Relaxed structures from a DFT study of these cases:
- (tert-butylimido)tris(dimethylamido)tantalum adsorbed on bare W(110)
- the reaction Ta(NtBu)(NMe2)3 → Ta(NtBu)(NMe2)2* + NMe2* (Ta(NtBu)(NMe2)3 = (tert-butylimido)tris(dimethylamido)tantalum) on bare W(110)
- the reaction Ta(NtBu)(NMe2)3 → C10H26N4Ta* + H* (by C-H scission; Ta(NtBu)(NMe2)3 = (tert-butylimido)tris(dimethylamido)tantalum) on bare W(110)
- the reaction Ta(NtBu)(NMe2)3 → Ta(NMe2)3* + NtBu* (Ta(NtBu)(NMe2)3 = (tert-butylimido)tris(dimethylamido)tantalum) on bare W(110)

They can include metastable forms and reference structures, such as a clean host or a free molecule. Learned potentials proposed many of the starting structures, and made any amorphous part.

A slab (C10H27N4TaW64), relaxed in r2SCAN+rVV10 with the first 32 atoms held:
106
Lattice="10.9511 0 0 -3.6504 10.3248 0 0 0 30" pbc="T T F"
W 0.913 1.291 6
W 3.65 1.291 6
W 6.388 1.291 6
W 9.126 1.291 6
W 0 3.872 6
W 2.738 3.872 6
W 5.476 3.872 6
W 8.213 3.872 6
W -0.913 6.453 6
W 1.825 6.453 6
W 4.563 6.453 6
W 7.301 6.453 6
W -1.825 9.034 6
W 0.913 9.034 6
W 3.65 9.034 6
W 6.388 9.034 6
W 0 0 8.235
W 2.738 0 8.235
W 5.476 0 8.235
W 8.213 0 8.235
W -0.913 2.581 8.235
W 1.825 2.581 8.235
W 4.563 2.581 8.235
W 7.301 2.581 8.235
W -1.825 5.162 8.235
W 0.913 5.162 8.235
W 3.65 5.162 8.235
W 6.388 5.162 8.235
W -2.738 7.744 8.235
W 0 7.744 8.235
W 2.738 7.744 8.235
W 5.476 7.744 8.235
W 2.722 3.849 10.444
W 0.913 1.291 10.473
W 3.657 1.281 10.471
W 6.391 1.285 10.469
W 9.126 1.299 10.472
W -0.011 3.873 10.472
W 5.465 3.872 10.472
W 8.193 3.888 10.486
W 1.829 6.443 10.472
W -0.92 6.452 10.466
W 4.565 6.458 10.493
W 7.273 6.473 10.493
W -1.816 9.035 10.465
W 0.935 9.02 10.484
W 3.677 9.017 10.492
W 6.39 9.04 10.462
W 0.023 0.029 12.601
W 2.765 0.002 12.624
W 8.213 0.036 12.619
W -0.917 2.597 12.636
W 1.838 2.596 12.614
W 4.565 2.565 12.618
W 7.303 2.576 12.624
W 3.632 5.13 12.64
W 0.894 5.154 12.616
W 9.121 5.158 12.632
W -0.015 7.744 12.618
W -2.708 7.754 12.605
W 1.827 10.316 12.629
W 6.341 5.143 12.805
W 2.71 7.677 12.808
W 5.516 7.823 12.841
N 5.508 7.902 14.85
H -3.247 9.93 14.879
H 8.914 0.287 15.044
N 6.323 4.973 15.008
Ta 4.386 6.213 14.974
N 2.532 7.523 14.995
H 5.177 3.182 15.136
H 1.279 5.803 15.103
H 6.954 2.943 15.174
H -2.792 8.237 15.175
H 8.411 4.811 15.348
H 0.433 7.362 15.281
H 3.287 9.463 15.271
H 2.193 3.837 15.411
H 7.761 6.46 15.42
C 6.12 3.601 15.495
C 1.361 6.811 15.519
C 7.598 9.085 15.583
H 1.554 9.304 15.573
C 7.552 5.427 15.668
C 2.532 8.813 15.693
C 6.128 8.779 15.885
C 5.457 10.157 16.027
C 2.627 3.957 16.403
N 3.631 5.002 16.412
H 9.794 0.512 16.538
H -2.833 9.417 16.487
H 6.106 3.577 16.594
H 1.427 6.716 16.612
H 4.534 10.122 16.598
H 3.072 2.992 16.693
H 7.471 5.322 16.761
H 2.714 8.68 16.771
H 1.817 4.17 17.118
H 6.599 7.183 17.3
C 6.024 8.107 17.257
H 4.976 7.892 17.486
C 4.192 5.113 17.746
H 5.088 5.736 17.756
H 6.398 8.775 18.036
H 4.478 4.125 18.135
H 3.475 5.546 18.46

A slab (C10H27N4TaW64), relaxed in r2SCAN+rVV10 with the first 32 atoms held:
106
Lattice="10.9511 0 0 -3.6504 10.3248 0 0 0 30" pbc="T T F"
W 0.913 1.291 6
W 3.65 1.291 6
W 6.388 1.291 6
W 9.126 1.291 6
W 0 3.872 6
W 2.738 3.872 6
W 5.476 3.872 6
W 8.213 3.872 6
W -0.913 6.453 6
W 1.825 6.453 6
W 4.563 6.453 6
W 7.301 6.453 6
W -1.825 9.034 6
W 0.913 9.034 6
W 3.65 9.034 6
W 6.388 9.034 6
W 0 0 8.235
W 2.738 0 8.235
W 5.476 0 8.235
W 8.213 0 8.235
W -0.913 2.581 8.235
W 1.825 2.581 8.235
W 4.563 2.581 8.235
W 7.301 2.581 8.235
W -1.825 5.162 8.235
W 0.913 5.162 8.235
W 3.65 5.162 8.235
W 6.388 5.162 8.235
W -2.738 7.744 8.235
W 0 7.744 8.235
W 2.738 7.744 8.235
W 5.476 7.744 8.235
W 0.913 1.278 10.471
W 3.639 1.309 10.506
W 6.365 1.31 10.49
W 9.118 1.295 10.477
W 0.012 3.854 10.478
W 2.729 3.869 10.514
W 5.458 3.883 10.491
W 8.204 3.873 10.47
W -0.89 6.433 10.474
W 1.849 6.44 10.472
W 4.573 6.457 10.464
W 7.317 6.452 10.469
W -1.826 9.023 10.462
W 0.907 9.038 10.46
W 3.645 9.047 10.46
W 6.384 9.036 10.472
W 5.494 0.012 12.621
W 8.207 0.019 12.642
W 10.948 0 12.62
W 7.252 2.563 12.634
W 10.037 2.554 12.611
W 6.431 5.14 12.637
W 9.114 5.143 12.618
W -2.735 7.734 12.617
W 0.004 7.731 12.587
W 2.728 7.814 12.596
W 5.497 7.787 12.578
W -0.923 10.267 12.633
W 3.692 5.271 12.732
W 1.8 2.576 12.751
W 4.485 2.564 12.817
W 0.938 5.139 12.787
N 3.04 2.424 14.62
H -1.49 10.038 14.625
H 6.417 5.536 14.696
H 0.368 10.085 14.761
H -1.536 5.025 14.854
N 0.583 5.233 15.002
N 4.287 5.527 14.963
H -0.632 3.49 15.144
Ta 2.568 4.327 15.06
H 5.068 7.495 15.093
H 5.69 3.937 15.205
H -0.366 7.111 15.179
H 3.304 7.405 15.165
C -0.591 10.304 15.247
C 5.614 5.016 15.303
C -0.66 4.558 15.374
H 1.396 7.161 15.363
C 4.22 6.899 15.476
C 0.509 6.577 15.596
H 0.801 1.295 15.705
C 2.959 1.408 15.732
H -0.684 9.595 16.074
H 5.068 1.53 16.16
H 5.924 5.317 16.312
C 1.596 1.52 16.422
H -0.905 4.691 16.436
H 4.273 6.914 16.571
C 4.121 1.644 16.697
H 0.386 6.526 16.684
H 1.435 2.516 16.83
H 4.076 2.641 17.131
N 2.556 4.636 17.131
H 1.528 0.812 17.252
H 4.097 0.915 17.512
H 0.493 4.299 17.483
H 4.631 4.89 17.479
C 1.407 4.537 18.015
C 3.686 4.891 18.008
H 3.582 5.852 18.535
H 1.246 5.471 18.575
H 1.558 3.745 18.766
H 3.756 4.117 18.789

A slab (C10H27N4TaW64), relaxed in r2SCAN+rVV10 with the first 32 atoms held:
106
Lattice="10.9511 0 0 -3.6504 10.3248 0 0 0 30" pbc="T T F"
W 0.913 1.291 6
W 3.65 1.291 6
W 6.388 1.291 6
W 9.126 1.291 6
W 0 3.872 6
W 2.738 3.872 6
W 5.476 3.872 6
W 8.213 3.872 6
W -0.913 6.453 6
W 1.825 6.453 6
W 4.563 6.453 6
W 7.301 6.453 6
W -1.825 9.034 6
W 0.913 9.034 6
W 3.65 9.034 6
W 6.388 9.034 6
W 0 0 8.235
W 2.738 0 8.235
W 5.476 0 8.235
W 8.213 0 8.235
W -0.913 2.581 8.235
W 1.825 2.581 8.235
W 4.563 2.581 8.235
W 7.301 2.581 8.235
W -1.825 5.162 8.235
W 0.913 5.162 8.235
W 3.65 5.162 8.235
W 6.388 5.162 8.235
W -2.738 7.744 8.235
W 0 7.744 8.235
W 2.738 7.744 8.235
W 5.476 7.744 8.235
W 0.92 1.288 10.47
W 3.668 1.276 10.471
W 6.407 1.282 10.476
W 9.129 1.293 10.47
W -0.006 3.871 10.476
W 2.739 3.868 10.466
W 5.465 3.881 10.465
W 8.21 3.877 10.469
W 1.831 6.448 10.482
W -0.915 6.454 10.473
W 4.539 6.475 10.5
W 7.296 6.455 10.467
W -1.829 9.034 10.459
W 0.935 9.015 10.488
W 6.369 9.043 10.485
W 3.629 9.051 10.499
W -0.904 2.593 12.611
W 1.819 2.573 12.617
W 4.554 2.602 12.598
W 7.302 2.626 12.596
W 0.894 5.145 12.613
W 6.404 5.177 12.619
W 9.114 5.17 12.646
W -0.02 7.706 12.595
W 5.485 7.745 12.619
W 8.198 7.729 12.616
W -3.629 10.318 12.616
W -0.935 10.313 12.617
W 3.642 5.136 12.672
W 5.487 0.005 12.763
W 8.233 0.047 12.773
W 2.72 7.73 12.898
H 2.829 4.853 14.597
H 2.842 0.267 14.714
N 4.969 0.281 14.956
H 4.236 2.272 14.98
H 4.557 5.43 14.969
N 2.985 7.632 14.974
N 8.717 0.112 15.1
H 9.832 1.911 15.146
H -0.046 8.984 15.147
H 7.153 10.001 15.057
Ta 3.162 9.561 15.177
H 5.985 2.113 15.303
H 8.085 2.133 15.308
H 6.105 8.588 15.267
C 0.008 10.062 15.293
C 3.546 5.257 15.36
C 5.016 1.65 15.478
H 0.903 6.044 15.517
C 6.218 9.64 15.534
C 8.915 1.485 15.589
C 2.968 6.527 15.967
H 3.609 4.448 16.092
H -0.284 10.304 16.323
C 1.523 6.263 16.393
H 4.797 1.669 16.554
H 6.38 9.719 16.617
H 9.032 1.511 16.677
H 1.102 7.135 16.896
H 4.858 7.079 16.882
H 1.471 5.411 17.077
C 3.835 6.842 17.191
N 3.002 9.868 17.22
H 0.983 9.255 17.339
H 5.009 10.274 17.745
H 3.875 5.967 17.844
H 3.44 7.68 17.755
C 1.775 9.652 17.965
C 4.025 10.203 18.192
H 5.064 0.252 18.445
H 7.456 0.833 18.695
H 1.935 8.924 18.776
H 4.081 9.436 18.98

A slab (C10H27N4TaW64), relaxed in r2SCAN+rVV10 with the first 32 atoms held:
106
Lattice="10.9511 0 0 -3.6504 10.3248 0 0 0 30" pbc="T T F"
W 0.913 1.291 6
W 3.65 1.291 6
W 6.388 1.291 6
W 9.126 1.291 6
W 0 3.872 6
W 2.738 3.872 6
W 5.476 3.872 6
W 8.213 3.872 6
W -0.913 6.453 6
W 1.825 6.453 6
W 4.563 6.453 6
W 7.301 6.453 6
W -1.825 9.034 6
W 0.913 9.034 6
W 3.65 9.034 6
W 6.388 9.034 6
W 0 0 8.235
W 2.738 0 8.235
W 5.476 0 8.235
W 8.213 0 8.235
W -0.913 2.581 8.235
W 1.825 2.581 8.235
W 4.563 2.581 8.235
W 7.301 2.581 8.235
W -1.825 5.162 8.235
W 0.913 5.162 8.235
W 3.65 5.162 8.235
W 6.388 5.162 8.235
W -2.738 7.744 8.235
W 0 7.744 8.235
W 2.738 7.744 8.235
W 5.476 7.744 8.235
W 0.898 1.297 10.487
W 3.619 1.312 10.492
W 6.376 1.296 10.467
W 9.119 1.291 10.47
W 0.022 3.855 10.488
W 2.725 3.885 10.485
W 5.479 3.867 10.472
W 8.23 3.864 10.487
W -0.899 6.439 10.486
W 7.309 6.447 10.469
W 1.824 6.459 10.47
W 4.573 6.45 10.469
W -1.819 9.031 10.47
W 0.903 9.044 10.468
W 3.652 9.033 10.469
W 6.394 9.027 10.468
W 5.476 0.006 12.609
W 4.567 2.589 12.644
W 7.264 2.588 12.638
W -1.809 5.151 12.649
W 3.684 5.172 12.606
W 6.414 5.174 12.634
W 5.491 7.733 12.623
W 8.212 7.716 12.63
W -0.015 7.774 12.633
W 2.756 7.768 12.582
W 4.548 10.302 12.584
W 7.3 10.289 12.6
W 2.738 -0.001 12.659
W 10.012 2.558 12.75
W 0.927 5.189 12.752
W 1.827 2.582 12.894
H 3.381 0.153 14.755
H 7.505 2.083 14.764
H 0.58 7.712 14.755
H 4.633 2.199 14.932
H 3.124 5.077 14.945
H -0.137 0.528 14.982
N 9.62 2.282 14.998
N 1.86 2.53 14.986
N 1.08 5.649 14.99
H 2.84 6.847 15.038
H 9.05 0.232 15.057
Ta 0.29 3.666 15.123
H 8.092 3.718 15.3
H -0.769 6.629 15.313
C 9.863 0.892 15.4
C 8.259 2.646 15.385
C 2.479 5.861 15.376
C 0.299 6.82 15.385
H -1.844 10.22 15.613
C 2.794 0.347 15.683
C 4.154 2.418 15.904
C 2.737 1.848 15.966
H 4.168 3.495 16.065
H 8.016 2.319 16.404
H 0.542 7.159 16.399
H 9.932 0.776 16.492
H 2.629 5.818 16.464
H -0.289 10.152 16.46
H 4.79 1.939 16.654
N -0.17 4.014 17.117
C 2.223 2.025 17.399
H 1.216 1.616 17.502
H 9.606 2.292 17.495
H 1.115 5.66 17.489
H 2.194 3.078 17.678
C -0.98 3.181 17.99
C 0.371 5.05 17.983
H 2.881 1.498 18.092
H 9.106 3.735 18.383
H -0.422 5.713 18.361
H -0.393 2.852 18.861
H 0.852 4.6 18.866

A slab (C10H27N4TaW64), relaxed in r2SCAN+rVV10 with the first 32 atoms held:
106
Lattice="10.9511 0 0 -3.6504 10.3248 0 0 0 30" pbc="T T F"
W 0.913 1.291 6
W 3.65 1.291 6
W 6.388 1.291 6
W 9.126 1.291 6
W 0 3.872 6
W 2.738 3.872 6
W 5.476 3.872 6
W 8.213 3.872 6
W -0.913 6.453 6
W 1.825 6.453 6
W 4.563 6.453 6
W 7.301 6.453 6
W -1.825 9.034 6
W 0.913 9.034 6
W 3.65 9.034 6
W 6.388 9.034 6
W 0 0 8.235
W 2.738 0 8.235
W 5.476 0 8.235
W 8.213 0 8.235
W -0.913 2.581 8.235
W 1.825 2.581 8.235
W 4.563 2.581 8.235
W 7.301 2.581 8.235
W -1.825 5.162 8.235
W 0.913 5.162 8.235
W 3.65 5.162 8.235
W 6.388 5.162 8.235
W -2.738 7.744 8.235
W 0 7.744 8.235
W 2.738 7.744 8.235
W 5.476 7.744 8.235
W 0.91 1.295 10.472
W 3.65 1.291 10.478
W 6.392 1.286 10.47
W 9.123 1.293 10.465
W -0.002 3.873 10.467
W 2.732 3.872 10.472
W 5.475 3.871 10.471
W 8.199 3.886 10.482
W 4.581 6.441 10.486
W -0.931 6.462 10.482
W 1.822 6.455 10.465
W 7.281 6.467 10.494
W -1.825 9.035 10.47
W 0.918 9.033 10.47
W 3.666 9.023 10.482
W 6.405 9.022 10.487
W 0.012 0.034 12.6
W 2.75 0.007 12.617
W 5.475 -0.001 12.638
W 8.204 0.033 12.625
W -0.906 2.597 12.627
W 1.818 2.585 12.642
W 4.56 2.568 12.616
W 7.302 2.56 12.615
W 3.62 5.141 12.602
W 0.9 5.151 12.627
W 9.124 5.162 12.606
W 0.019 7.749 12.614
W 2.704 7.739 12.621
W 6.366 5.131 12.802
W 5.468 7.748 12.771
W -2.717 7.777 12.803
N 6.456 4.788 15.048
N -2.346 7.775 15.049
N 5.036 8.073 14.958
H 4.283 10.052 15.036
H 2.924 8.125 15.101
H 3.633 6.499 15.242
H 6.056 9.928 15.182
H 7.461 2.942 15.324
H 8.523 4.344 15.313
H 4.332 4.738 15.252
H -1.235 5.968 15.259
Ta 6.729 6.859 15.303
H -0.268 7.437 15.293
H -3.011 9.784 15.319
H 5.134 3.183 15.418
H -1.273 9.554 15.439
C 3.781 7.542 15.506
C 5.121 9.45 15.46
C 7.546 3.997 15.643
C -1.23 6.998 15.613
C 5.222 4.253 15.654
C -2.245 9.103 15.685
H 3.76 7.647 16.599
H 5.01 9.478 16.551
H 7.488 4.039 16.738
H 5.245 4.384 16.742
H -1.273 7.013 16.709
H -2.337 9.006 16.774
N 6.673 6.907 17.117
C 6.62 6.974 18.549
H 5.036 8.457 18.644
H 6.667 9.145 18.568
H 4.712 5.945 18.664
H 6.118 4.881 18.843
H 8.463 5.853 18.783
H -2.269 7.611 18.804
C 6.065 8.337 18.988
C 5.712 5.863 19.095
C 8.031 6.796 19.127
H 6.073 8.427 20.077
H 5.627 5.93 20.183
H 8.007 6.79 20.22

A slab (C10H27N4TaW64), relaxed in r2SCAN+rVV10 with the first 32 atoms held:
106
Lattice="10.9511 0 0 -3.6504 10.3248 0 0 0 30" pbc="T T F"
W 0.913 1.291 6
W 3.65 1.291 6
W 6.388 1.291 6
W 9.126 1.291 6
W 0 3.872 6
W 2.738 3.872 6
W 5.476 3.872 6
W 8.213 3.872 6
W -0.913 6.453 6
W 1.825 6.453 6
W 4.563 6.453 6
W 7.301 6.453 6
W -1.825 9.034 6
W 0.913 9.034 6
W 3.65 9.034 6
W 6.388 9.034 6
W 0 0 8.235
W 2.738 0 8.235
W 5.476 0 8.235
W 8.213 0 8.235
W -0.913 2.581 8.235
W 1.825 2.581 8.235
W 4.563 2.581 8.235
W 7.301 2.581 8.235
W -1.825 5.162 8.235
W 0.913 5.162 8.235
W 3.65 5.162 8.235
W 6.388 5.162 8.235
W -2.738 7.744 8.235
W 0 7.744 8.235
W 2.738 7.744 8.235
W 5.476 7.744 8.235
W 0.912 1.288 10.474
W 3.636 1.304 10.481
W 6.387 1.292 10.465
W 9.121 1.29 10.472
W 0.011 3.859 10.482
W 2.715 3.882 10.492
W 5.448 3.886 10.493
W 8.208 3.874 10.46
W -0.897 6.44 10.473
W 1.848 6.436 10.489
W 4.563 6.454 10.476
W 7.298 6.454 10.473
W -1.82 9.031 10.468
W 0.912 9.037 10.458
W 3.658 9.032 10.481
W 6.39 9.04 10.475
W 5.489 0.019 12.618
W 8.204 0.018 12.636
W 4.563 2.591 12.61
W 7.282 2.573 12.633
W 10.005 2.553 12.594
W 6.416 5.142 12.613
W 9.095 5.162 12.635
W -2.722 7.747 12.613
W 0.001 7.768 12.613
W 2.731 7.779 12.589
W -3.648 10.317 12.613
W -0.899 10.31 12.612
W 5.486 7.747 12.671
W 1.801 2.56 12.79
W 0.909 5.144 12.766
W 3.678 5.212 12.883
H 6.136 7.009 14.565
H -1.65 5.634 14.779
N 3.767 5.377 14.946
H 4.594 8.005 14.864
H 3.029 0.266 15.018
N 0.466 5.503 14.976
H -0.158 7.537 14.972
N 2.02 2.144 15.054
H 4.093 1.674 15.21
H -1.01 3.985 15.177
Ta 2.164 4.249 15.179
H 1.602 7.275 15.212
C 5.339 7.314 15.296
H 0.619 0.589 15.369
H -0.078 2.205 15.409
H 6.3 4.716 15.443
C -0.872 5.049 15.35
C 0.614 6.884 15.446
C 3.114 1.27 15.485
C 0.798 1.625 15.695
C 4.669 6.078 15.898
H 5.886 7.875 16.056
C 5.771 5.102 16.325
H -1.118 5.272 16.396
H 0.445 6.964 16.528
H 3.076 1.103 16.568
H 0.901 1.647 16.788
H 3.208 7.386 16.832
H 5.356 4.247 16.86
H 6.497 5.599 16.974
C 3.912 6.605 17.127
H 3.626 3.056 17.221
N 1.842 4.198 17.204
H 3.357 5.819 17.625
H 0.165 5.351 17.735
H 4.621 7.044 17.831
C 2.85 3.415 17.901
C 0.923 4.721 18.186
H 2.414 2.54 18.406
H 0.411 3.912 18.73
H 3.36 4.013 18.672
H 1.452 5.326 18.941

A slab (C10H27N4TaW64), relaxed in r2SCAN+rVV10 with the first 32 atoms held:
106
Lattice="10.9511 0 0 -3.6504 10.3248 0 0 0 30" pbc="T T F"
W 0.913 1.291 6
W 3.65 1.291 6
W 6.388 1.291 6
W 9.126 1.291 6
W 0 3.872 6
W 2.738 3.872 6
W 5.476 3.872 6
W 8.213 3.872 6
W -0.913 6.453 6
W 1.825 6.453 6
W 4.563 6.453 6
W 7.301 6.453 6
W -1.825 9.034 6
W 0.913 9.034 6
W 3.65 9.034 6
W 6.388 9.034 6
W 0 0 8.235
W 2.738 0 8.235
W 5.476 0 8.235
W 8.213 0 8.235
W -0.913 2.581 8.235
W 1.825 2.581 8.235
W 4.563 2.581 8.235
W 7.301 2.581 8.235
W -1.825 5.162 8.235
W 0.913 5.162 8.235
W 3.65 5.162 8.235
W 6.388 5.162 8.235
W -2.738 7.744 8.235
W 0 7.744 8.235
W 2.738 7.744 8.235
W 5.476 7.744 8.235
W 2.725 3.861 10.441
W 0.912 1.286 10.473
W 3.652 1.289 10.461
W 6.396 1.283 10.467
W 9.128 1.294 10.473
W -0.005 3.868 10.468
W 5.465 3.874 10.471
W 8.199 3.879 10.474
W -0.921 6.449 10.461
W 1.827 6.459 10.502
W 4.573 6.463 10.502
W 7.278 6.473 10.48
W -1.815 9.025 10.475
W 0.927 9.023 10.484
W 3.679 9.014 10.501
W 6.386 9.04 10.473
W 0.018 0.014 12.613
W 2.745 0.02 12.625
W 5.474 0.023 12.59
W -0.91 2.593 12.63
W 1.835 2.586 12.62
W 4.552 2.577 12.613
W 7.318 2.572 12.61
W 0.902 5.128 12.619
W -1.811 5.176 12.602
W -2.713 7.761 12.602
W 8.225 0.017 12.66
W 3.633 5.128 12.672
W 6.407 5.133 12.74
W 0.018 7.783 12.708
W 2.693 7.693 12.783
W 5.474 7.774 12.843
N 1.229 7.807 14.509
H 8.909 0.258 14.721
H 1.379 9.93 14.829
H 1.07 5.708 14.896
N 5.165 7.768 14.906
N 6.545 4.904 14.97
Ta 4.669 5.874 15.001
H 7.389 2.962 15.128
H 5.598 3.009 15.193
H 3.628 9.934 15.217
H 7.771 6.598 15.281
H 7.333 9.351 15.273
H 8.603 5.036 15.429
C 1.015 6.673 15.419
C 1.16 8.994 15.372
C 6.508 3.53 15.496
H 2.161 3.85 15.494
C 4.658 10.1 15.529
C 7.668 5.579 15.643
H 0.154 9.121 15.792
H 0.026 6.744 15.89
C 5.338 8.804 15.952
H 1.787 6.635 16.2
H 1.879 8.913 16.198
C 6.82 9.09 16.206
H 8.317 0.518 16.332
C 2.603 3.944 16.484
N 3.706 4.887 16.464
H 6.564 3.532 16.594
H 7.322 8.222 16.635
H 7.525 5.583 16.735
H 2.948 2.947 16.797
H 6.926 9.927 16.901
H 3.676 8.002 17.113
H 1.826 4.262 17.196
C 4.708 8.331 17.266
H 5.278 7.504 17.688
C 4.305 4.974 17.788
H 5.256 5.514 17.766
H 4.708 9.137 18.003
H 4.516 3.969 18.178
H 3.648 5.483 18.509

A slab (C10H27N4TaW64), relaxed in r2SCAN+rVV10 with the first 32 atoms held:
106
Lattice="10.9511 0 0 -3.6504 10.3248 0 0 0 30" pbc="T T F"
W 0.913 1.291 6
W 3.65 1.291 6
W 6.388 1.291 6
W 9.126 1.291 6
W 0 3.872 6
W 2.738 3.872 6
W 5.476 3.872 6
W 8.213 3.872 6
W -0.913 6.453 6
W 1.825 6.453 6
W 4.563 6.453 6
W 7.301 6.453 6
W -1.825 9.034 6
W 0.913 9.034 6
W 3.65 9.034 6
W 6.388 9.034 6
W 0 0 8.235
W 2.738 0 8.235
W 5.476 0 8.235
W 8.213 0 8.235
W -0.913 2.581 8.235
W 1.825 2.581 8.235
W 4.563 2.581 8.235
W 7.301 2.581 8.235
W -1.825 5.162 8.235
W 0.913 5.162 8.235
W 3.65 5.162 8.235
W 6.388 5.162 8.235
W -2.738 7.744 8.235
W 0 7.744 8.235
W 2.738 7.744 8.235
W 5.476 7.744 8.235
W 2.714 3.847 10.445
W 0.914 1.287 10.477
W 3.656 1.28 10.473
W 6.396 1.281 10.473
W 9.122 1.299 10.474
W -0.009 3.862 10.461
W 5.469 3.87 10.468
W 8.195 3.889 10.483
W -0.911 6.446 10.471
W 1.827 6.441 10.482
W 4.569 6.457 10.49
W 7.276 6.475 10.486
W -1.813 9.035 10.467
W 0.934 9.022 10.484
W 3.681 9.018 10.499
W 6.388 9.047 10.468
W 0.015 0.037 12.611
W 4.574 2.547 12.621
W -0.925 2.624 12.623
W 1.834 2.61 12.645
W 7.307 2.583 12.628
W 3.657 5.089 12.624
W 9.117 5.17 12.615
W -2.703 7.751 12.602
W -0.028 7.768 12.637
W -0.87 10.316 12.647
W 1.826 10.319 12.631
W 8.22 0.036 12.658
W 0.924 5.149 12.669
W 6.355 5.143 12.793
W 2.733 7.702 12.79
W 5.51 7.802 12.826
H 1.504 0.936 13.718
C 1.222 6.77 14.342
H 1.04 5.706 14.694
H 0.333 7.345 14.733
H 9.173 0.338 14.791
N 5.434 7.831 14.84
N 2.441 7.339 14.895
H -3.319 9.448 14.928
N 6.326 5.005 15.013
Ta 4.367 6.143 14.955
H 7.077 3.013 15.143
H 5.29 3.159 15.214
H 7.664 6.601 15.321
H 8.407 4.992 15.425
H 3.977 9.965 15.353
C 6.23 3.628 15.513
H 1.956 4.198 15.626
H 1.363 9.004 15.649
C 5.022 10.122 15.622
C 7.508 5.584 15.664
C 5.782 8.817 15.894
C 7.27 9.17 15.929
C 2.103 8.264 15.983
H 7.889 8.341 16.271
H 2.982 8.794 16.324
H 8.715 0.485 16.471
N 3.651 5.068 16.521
H 6.29 3.606 16.61
C 2.396 4.347 16.612
H -3.512 10.021 16.593
H 7.395 5.58 16.76
H 1.693 7.699 16.829
H 2.558 3.348 17.044
H 1.666 4.866 17.254
H 4.407 7.892 17.346
C 5.434 8.255 17.279
H 6.102 7.427 17.517
H 5.343 5.449 17.719
C 4.347 5.008 17.789
H 5.572 9.021 18.046
H 4.465 3.967 18.124
H 3.803 5.544 18.582

A slab (C10H27N4TaW64), relaxed in r2SCAN+rVV10 with the first 32 atoms held:
106
Lattice="10.9511 0 0 -3.6504 10.3248 0 0 0 30" pbc="T T F"
W 0.913 1.291 6
W 3.65 1.291 6
W 6.388 1.291 6
W 9.126 1.291 6
W 0 3.872 6
W 2.738 3.872 6
W 5.476 3.872 6
W 8.213 3.872 6
W -0.913 6.453 6
W 1.825 6.453 6
W 4.563 6.453 6
W 7.301 6.453 6
W -1.825 9.034 6
W 0.913 9.034 6
W 3.65 9.034 6
W 6.388 9.034 6
W 0 0 8.235
W 2.738 0 8.235
W 5.476 0 8.235
W 8.213 0 8.235
W -0.913 2.581 8.235
W 1.825 2.581 8.235
W 4.563 2.581 8.235
W 7.301 2.581 8.235
W -1.825 5.162 8.235
W 0.913 5.162 8.235
W 3.65 5.162 8.235
W 6.388 5.162 8.235
W -2.738 7.744 8.235
W 0 7.744 8.235
W 2.738 7.744 8.235
W 5.476 7.744 8.235
W 2.721 3.85 10.438
W 0.909 1.293 10.483
W 3.659 1.279 10.465
W 6.396 1.287 10.483
W 9.129 1.295 10.506
W -0.014 3.887 10.458
W 5.467 3.877 10.474
W 8.201 3.89 10.497
W 1.829 6.448 10.473
W -0.915 6.456 10.47
W 4.563 6.459 10.478
W 7.299 6.458 10.47
W -1.816 9.031 10.464
W 0.933 9.024 10.489
W 3.649 9.042 10.463
W 6.387 9.047 10.467
W 2.742 0.006 12.635
W 5.492 0.028 12.636
W 1.837 2.581 12.589
W 4.576 2.563 12.628
W 7.245 2.642 12.635
W 3.596 5.123 12.63
W 9.122 5.146 12.64
W 0.868 5.152 12.612
W -2.733 7.737 12.62
W -0.017 7.749 12.628
W 5.483 7.778 12.619
W 8.23 0.042 12.721
W 10.031 2.589 12.709
W -3.6 10.285 12.655
W 2.744 7.771 12.793
W 6.362 5.209 12.856
N 9.773 0.949 14.004
Ta 4.304 6.258 14.806
N 6.271 5.32 15.038
N 2.678 7.757 14.974
H 1.232 6.222 15.245
H 7.383 7.097 15.321
H 0.591 7.884 15.34
H 3.892 9.443 15.277
H 1.139 1.456 15.42
H 5.299 3.462 15.38
C 9.968 0.962 15.495
H 0.067 2.868 15.508
H 7.061 3.423 15.521
H 2.162 9.736 15.536
C 1.447 7.232 15.591
H 7.551 9.512 15.57
C 6.168 4.018 15.726
H 8.283 5.605 15.657
C 7.303 6.096 15.746
C 2.979 9.008 15.674
H 5.834 9.162 15.708
H 7.809 1.125 15.798
H 2.539 3.702 15.75
C 0.216 1.843 15.862
H 8.715 2.63 15.977
C 6.61 9.873 15.998
C 8.739 1.557 16.173
N 3.609 5.34 16.455
C 2.803 4.173 16.698
H 1.545 7.21 16.685
H 6.083 4.165 16.811
H 7.055 6.176 16.814
H 3.101 8.837 16.755
H 0.334 1.868 16.949
H 6.705 9.878 17.087
H 1.873 4.428 17.232
H 8.787 1.411 17.255
H 3.34 3.434 17.315
H 4.616 6.896 17.459
C 4.004 6.008 17.676
H 4.604 5.354 18.327
H 3.135 6.349 18.261
